Relaxed structures from a DFT study of these cases:
- (1,3-cyclohexadiene)(p-cymene)ruthenium adsorbed on a full inhibitor layer of bis(dimethylamino)dimethylsilane (bound by SiMe2(NMe2)2 + H* → SiC4H12N* + C2H7N; 2.1 per nm²) on amorphous SiO2 with 4.1 OH per nm²
- the reaction O-H* + Ru(cymene)(chd) → O-Ru(cymene)(chd·H)* (Ru(cymene)(chd) = (1,3-cyclohexadiene)(p-cymene)ruthenium) at a full inhibitor layer of bis(dimethylamino)dimethylsilane (bound by SiMe2(NMe2)2 + H* → SiC4H12N* + C2H7N; 2.1 per nm²) on amorphous SiO2 with 4.1 OH per nm²
- the reaction O-H* + Ru(cymene)(chd) → O-Ru(chd)(cymene·H)* (Ru(cymene)(chd) = (1,3-cyclohexadiene)(p-cymene)ruthenium) at a full inhibitor layer of bis(dimethylamino)dimethylsilane (bound by SiMe2(NMe2)2 + H* → SiC4H12N* + C2H7N; 2.1 per nm²) on amorphous SiO2 with 4.1 OH per nm²
- the reaction [C4H12NSi]* + Ru(cymene)(chd) → [C4H12NSi]Ru(cymene)* + chd (Ru(cymene)(chd) = (1,3-cyclohexadiene)(p-cymene)ruthenium) at a full inhibitor layer of bis(dimethylamino)dimethylsilane (bound by SiMe2(NMe2)2 + H* → SiC4H12N* + C2H7N; 2.1 per nm²) on amorphous SiO2 with 4.1 OH per nm²
- (1,3-cyclohexadiene)(p-cymene)ruthenium adsorbed on a full inhibitor layer of bis(dimethylamino)dimethylsilane (bound by SiMe2(NMe2)2 + H* → SiC4H12N* + C2H7N; 2.1 per nm²), less one molecule per cell, on amorphous SiO2 with 4.1 OH per nm²
- the reaction O-H* + Ru(cymene)(chd) → O-Ru(cymene)(chd·H)* (Ru(cymene)(chd) = (1,3-cyclohexadiene)(p-cymene)ruthenium) at a full inhibitor layer of bis(dimethylamino)dimethylsilane (bound by SiMe2(NMe2)2 + H* → SiC4H12N* + C2H7N; 2.1 per nm²), less one molecule per cell, on amorphous SiO2 with 4.1 OH per nm²
- the reaction O-H* + Ru(cymene)(chd) → O-Ru(chd)(cymene·H)* (Ru(cymene)(chd) = (1,3-cyclohexadiene)(p-cymene)ruthenium) at a full inhibitor layer of bis(dimethylamino)dimethylsilane (bound by SiMe2(NMe2)2 + H* → SiC4H12N* + C2H7N; 2.1 per nm²), less one molecule per cell, on amorphous SiO2 with 4.1 OH per nm²
- the reaction [C4H12NSi]* + Ru(cymene)(chd) → [C4H12NSi]Ru(cymene)* + chd (Ru(cymene)(chd) = (1,3-cyclohexadiene)(p-cymene)ruthenium) at a full inhibitor layer of bis(dimethylamino)dimethylsilane (bound by SiMe2(NMe2)2 + H* → SiC4H12N* + C2H7N; 2.1 per nm²), less one molecule per cell, on amorphous SiO2 with 4.1 OH per nm²

They can include metastable forms and reference structures, such as a clean host or a free molecule. Learned potentials proposed many of the starting structures, and made any amorphous part.

A slab (C18H48N2O60RuSi31), relaxed in r2SCAN+rVV10 with the first 34 atoms held:
160
Lattice="12.0481 0 0 -0.1842 12.0409 0 0 0 30" pbc="T T F"
H 6.495 8.504 6
H 1.397 2.37 6.221
H 5.891 4.253 6.189
H 11.44 11.547 6.235
O 0.269 11.591 6.618
O 0.771 2.226 6.933
O 8.161 3.645 7.092
H 10.633 4.226 7.212
Si 6.606 3.958 7.436
Si 6.571 8.685 7.449
Si 0.771 0.764 7.654
O 7.192 10.182 7.744
H 2.94 4.14 7.884
Si 9.444 3.98 8.027
O 5.941 2.668 8.148
O 7.549 7.546 8.092
O 5.076 8.57 8.086
O 2.237 0.405 8.21
O 6.488 5.182 8.481
O 9.145 0.083 8.704
O 11.695 0.874 8.784
O 9.067 5.368 8.81
O 3.884 10.753 8.875
O 9.703 2.679 8.951
Si 7.654 6.183 8.968
Si 7.948 10.878 9.001
Si 3.326 0.06 9.346
Si 10.2 1.178 9.301
Si 4.285 9.267 9.312
O 8.806 9.659 9.647
O 2.968 8.441 9.835
O 6.863 11.426 10.101
O 5.329 9.28 10.562
O 2.308 11.819 10.685
Si 3.02 4.296 9.332
O 3.007 5.891 9.474
O 4.472 1.164 9.661
Si 5.366 2.514 9.662
O 4.392 3.749 9.991
O 1.815 3.582 10.148
O 7.328 6.45 10.531
Si 2.847 7.025 10.583
O 6.564 2.622 10.765
O 10.354 1.086 10.899
Si 9.192 9.485 11.222
O 1.409 6.791 11.303
O 10.66 10.042 11.516
O 11.748 3.275 11.55
O 4.133 7.036 11.586
Si 1.32 3.313 11.67
O 9.013 7.972 11.739
Si 7.092 11.495 11.702
O 9.069 3.167 11.832
Si 10.494 2.332 11.921
Si 4.968 8.404 11.921
O 7.978 0.857 12.029
Si 7.608 2.421 11.985
Si 7.668 7.094 11.972
Si 2.014 0.282 12.145
O 8.143 10.347 12.106
O 1.96 1.916 12.22
O 0.342 11.784 12.395
O 6.407 7.974 12.515
O 1.741 4.573 12.634
O 5.837 11.367 12.709
Si 1.202 6.115 12.772
Si 11.402 10.601 12.843
O 3.987 9.262 12.867
O 7.957 5.994 13.102
O 2.791 11.641 13.257
O 10.766 1.81 13.403
O 11.761 6.067 13.419
O 0.18 9.317 13.378
O 7.059 2.782 13.46
H 9.315 3.894 13.583
O 1.959 7.2 13.733
H 5.388 5.687 13.924
O 10.339 11.254 13.9
Si 3.377 10.295 13.959
H 7.972 10.353 14.286
Si 1.142 8.476 14.381
Si 5.95 11.33 14.363
Si 10.301 0.728 14.524
O 9.308 4.239 14.487
Si 8.601 5.702 14.563
O 8.742 1.081 14.807
Si 7.349 1.921 14.841
O 7.176 10.387 14.828
O 6.202 0.787 14.936
C 4.917 5.475 14.887
H 3.919 5.909 14.87
O 9.752 6.796 14.924
O 2.25 9.547 14.859
O 4.577 10.714 14.943
H 4.838 4.386 14.969
Si 11.332 6.452 14.968
H 1.34 2.858 15.176
O 0.13 7.777 15.443
H 2.435 4.194 15.537
O 11.205 0.838 15.833
O 7.53 5.658 15.755
C 1.778 3.447 15.987
O 11.627 5.249 15.977
O 7.161 2.859 16.129
H 7.432 3.787 16.051
H 11.238 1.714 16.333
Si 5.992 6.154 16.262
H 3.554 8.119 16.306
H 2.402 2.778 16.582
H 8.565 8.631 16.599
H 3.221 6.48 16.827
H 6.497 10.082 16.939
H 9.607 4.037 17.044
Si 0.419 4.243 16.961
C 3.608 7.446 17.161
H 10.309 10.264 17.254
H 8.699 10.962 17.436
N 11.364 2.966 17.461
H 3.726 4.794 17.523
H 10.693 7.838 17.578
C 8.765 8.791 17.664
H 4.811 3.421 17.81
C 10.001 3.37 17.808
N 5.746 5.308 17.845
C 9.374 10.192 17.813
H 9.352 2.491 17.853
H 2.912 7.824 17.92
C 6.352 9.533 17.857
H 9.378 6.722 17.961
Ru 5.569 7.515 18.006
C 4.584 4.456 18.094
C 9.756 7.733 18.128
H 4.292 10.128 18.068
H 0.886 1.79 18.245
H 1.509 6.102 18.181
H 7.04 3.737 18.413
H 7.782 5.354 18.365
C 7.427 8.74 18.37
C 11.918 2.091 18.503
C 0.942 5.212 18.456
C 5.107 9.571 18.518
H 11.314 1.183 18.577
C 6.88 4.801 18.617
H 9.956 3.879 18.782
H 9.586 10.408 18.864
H 0.054 5.539 19.004
H 1.557 4.62 19.137
H 4.32 4.484 19.157
H 9.99 7.846 19.191
H 11.932 2.579 19.486
C 7.176 7.984 19.532
H 6.686 4.927 19.688
H 2.736 8.902 19.737
C 4.88 8.867 19.747
H 7.938 7.32 19.917
C 5.914 8.041 20.203
C 3.564 8.963 20.447
H 3.47 9.919 20.969
H 5.756 7.431 21.086
H 3.448 8.163 21.179
